Relaxed structures: Cmcm ScGe2(010) on Im-3m W(110)

3 cells of ScGe2(010) on 6 of W(110), with [10-1] along [1-1-1]; the film is strained by +1.4% and −4.8% in the plane and +1.9% along its normal. The learned potential PET-MAD placed the film on the substrate, for up to three pairs of terminations. DFT then relaxed up to 6 Å on each side of the interface, with the rest of the substrate held and the rest of the film rigid, and the same atoms of each slab alone.

The interface (24 Ge, 12 Sc and 36 W atoms), relaxed in r2SCAN+rVV10:
72
Lattice="5.4713 0 0 -2.7356 7.7376 0 0 0 40.32" pbc="T T F"
W 0.913 1.292 7.172
W 3.648 1.292 7.172
W 0.001 3.872 7.172
W 2.737 3.872 7.172
W -0.911 6.451 7.172
W 1.825 6.451 7.172
W 0.001 0.001 9.323
W 2.737 0.001 9.323
W -0.911 2.58 9.323
W 1.825 2.58 9.323
W -1.823 5.16 9.323
W 0.913 5.16 9.323
W 0.912 1.29 11.551
W 3.648 1.29 11.551
W 0 3.869 11.551
W 2.736 3.869 11.551
W -0.912 6.448 11.551
W 1.824 6.448 11.551
W -0.911 2.58 13.779
W 1.825 2.579 13.779
W 0.906 5.167 13.787
W 3.644 5.164 13.783
W -2.729 7.732 13.788
W 0.003 7.735 13.784
W 0.918 1.282 16.001
W 3.656 1.272 16.001
W -0.003 3.878 15.995
W 2.729 3.888 15.996
W 1.823 6.45 16.044
W -0.912 6.45 16.06
W 1.837 2.589 18.162
W 4.551 2.579 18.158
W 3.626 5.124 18.239
W 0.036 0.03 18.297
W 2.764 0.04 18.254
W 0.88 5.13 18.287
Ge -0.935 6.444 20.377
Ge 1.803 6.44 20.41
Ge 1.679 1.292 20.46
Ge 4.494 1.273 20.481
Ge -0.877 3.857 20.472
Ge 1.776 3.872 20.506
Sc 3.12 0.002 22.639
Sc 3.182 5.146 22.645
Sc 0.406 2.576 22.718
Ge 3.146 2.574 23.522
Ge 0.422 5.165 23.531
Ge -2.329 7.723 23.53
Ge 1.78 1.286 25.164
Ge -0.956 3.865 25.164
Ge 1.78 6.445 25.164
Sc 4.515 1.286 25.924
Sc 1.78 3.865 25.924
Sc -0.956 6.444 25.924
Ge 0.419 0 28.121
Ge 3.155 2.58 28.121
Ge 0.419 5.159 28.121
Ge 3.146 0.001 28.168
Ge 0.41 2.58 28.168
Ge 3.146 5.159 28.168
Sc 1.776 1.291 30.335
Sc -0.959 3.87 30.335
Sc 1.776 6.449 30.335
Ge 4.515 1.291 31.112
Ge 1.779 3.87 31.112
Ge -0.957 6.45 31.112
Ge 0.411 2.578 32.906
Ge 3.147 5.157 32.906
Ge 0.411 7.736 32.906
Sc 3.146 2.578 33.219
Sc 0.411 5.157 33.219
Sc -2.325 7.736 33.219

The strained slab of Cmcm ScGe2(010) alone (24 Ge and 12 Sc atoms), relaxed in r2SCAN+rVV10:
36
Lattice="5.4713 0 0 -2.7356 7.7376 0 0 0 25.92" pbc="T T F"
Ge 1.753 1.271 6.575
Ge 4.558 1.281 6.577
Ge -0.981 3.847 6.569
Ge 1.822 3.86 6.566
Ge -0.91 6.443 6.571
Ge 1.756 6.435 6.57
Sc 3.156 0.009 8.84
Sc 0.42 2.589 8.836
Sc 3.155 5.167 8.83
Ge 0.42 0.007 9.603
Ge 3.156 2.587 9.604
Ge 0.42 5.166 9.603
Ge 1.787 1.296 11.271
Ge -0.949 3.875 11.271
Ge 1.787 6.454 11.271
Sc 4.523 1.295 12.032
Sc 1.787 3.874 12.032
Sc -0.949 6.454 12.032
Ge 0.426 0.01 14.228
Ge 3.162 2.589 14.228
Ge 0.426 5.168 14.228
Ge 3.153 0.01 14.276
Ge 0.417 2.589 14.276
Ge 3.153 5.168 14.276
Sc 1.783 1.3 16.443
Sc -0.952 3.88 16.443
Sc 1.783 6.459 16.443
Ge 4.522 1.3 17.22
Ge 1.786 3.88 17.22
Ge -0.95 6.459 17.22
Ge 3.154 0.008 19.013
Ge 0.418 2.587 19.013
Ge 3.154 5.167 19.013
Sc 0.418 0.007 19.326
Sc 3.153 2.587 19.326
Sc 0.418 5.166 19.326

The interface (24 Ge, 12 Sc and 36 W atoms), relaxed in r2SCAN+rVV10:
72
Lattice="5.4713 0 0 -2.7356 7.7376 0 0 0 40.32" pbc="T T F"
W 0.913 1.292 6.954
W 3.648 1.292 6.954
W 0.001 3.872 6.954
W 2.737 3.872 6.954
W -0.911 6.451 6.954
W 1.825 6.451 6.954
W 0.001 0.001 9.105
W 2.737 0.001 9.105
W -0.911 2.58 9.105
W 1.825 2.58 9.105
W -1.823 5.16 9.105
W 0.913 5.16 9.105
W 0.912 1.29 11.333
W 3.648 1.29 11.333
W 0 3.869 11.333
W 2.736 3.869 11.333
W -0.912 6.448 11.333
W 1.824 6.448 11.333
W 2.73 0.005 13.568
W 5.467 0.005 13.566
W 1.821 2.581 13.573
W 4.557 2.58 13.56
W 0.908 5.162 13.563
W 3.646 5.158 13.569
W 0.886 1.296 15.816
W 3.624 1.29 15.803
W 0.004 3.865 15.791
W 2.744 3.867 15.805
W -0.936 6.444 15.8
W 1.831 6.467 15.785
W 0.965 5.194 17.898
W 4.547 2.582 17.997
W -0.082 7.718 17.977
W 1.835 2.566 18.081
W -1.787 5.174 18.087
W 2.656 7.728 18.083
Ge 0.285 3.87 19.85
Ge 3.484 1.302 19.978
Ge -1.873 6.518 20.451
Sc 0.693 1.351 20.722
Sc 3.065 3.811 20.746
Sc 0.847 6.427 20.664
Ge 0.206 4.073 22.266
Ge 2.252 7.314 22.798
Ge 2.094 2.316 22.88
Sc -0.737 2.172 23.919
Sc -0.66 7.431 23.859
Sc 2.144 4.894 23.995
Ge 0.742 0.943 26.124
Ge 3.486 0.944 26.076
Ge 0.751 3.523 26.076
Ge 3.477 3.522 26.124
Ge -1.985 6.102 26.076
Ge 0.742 6.101 26.124
Sc 2.11 2.235 28.32
Sc -0.626 4.814 28.32
Sc 2.11 7.394 28.32
Ge -0.625 2.235 29.079
Ge 2.111 4.814 29.079
Ge -0.625 7.394 29.079
Ge 0.744 0.948 30.749
Ge 3.479 3.527 30.749
Ge 0.744 6.106 30.749
Sc 3.478 0.948 31.457
Sc 0.743 3.527 31.457
Sc -1.993 6.106 31.457
Ge -0.615 2.231 33.746
Ge 2.12 4.81 33.746
Ge -0.615 7.389 33.746
Ge 2.099 2.232 33.757
Ge -0.636 4.812 33.757
Ge 2.099 7.391 33.757

The strained slab of Cmcm ScGe2(010) alone (24 Ge and 12 Sc atoms), relaxed in r2SCAN+rVV10:
36
Lattice="5.4713 0 0 -2.7356 7.7376 0 0 0 26.88" pbc="T T F"
Ge 0.578 3.75 6.182
Sc 3.32 3.739 7.284
Sc 0.702 6.217 7.322
Sc 0.614 1.315 7.473
Ge 3.374 1.112 7.856
Ge -2.042 6.332 7.915
Ge 0.419 3.932 8.664
Ge 2.008 7.526 9.583
Ge 2.157 2.373 9.676
Sc -0.682 7.49 10.414
Sc -0.677 2.34 10.506
Sc 2.177 4.994 10.472
Ge 3.502 1.049 12.625
Ge 0.766 3.628 12.625
Ge -1.97 6.207 12.625
Ge 0.757 1.048 12.672
Ge 3.492 3.627 12.672
Ge 0.757 6.207 12.672
Sc 2.125 2.341 14.868
Sc -0.611 4.92 14.868
Sc 2.125 7.499 14.868
Ge -0.61 2.341 15.627
Ge 2.126 4.92 15.627
Ge -0.61 7.499 15.627
Ge 0.759 1.053 17.297
Ge 3.495 3.632 17.297
Ge 0.759 6.211 17.297
Sc 3.494 1.053 18.005
Sc 0.758 3.632 18.005
Sc -1.978 6.211 18.005
Ge -0.6 2.336 20.294
Ge 2.115 2.338 20.305
Ge -0.621 4.917 20.305
Ge 2.136 4.915 20.294
Ge -0.6 7.495 20.294
Ge 2.115 7.496 20.305
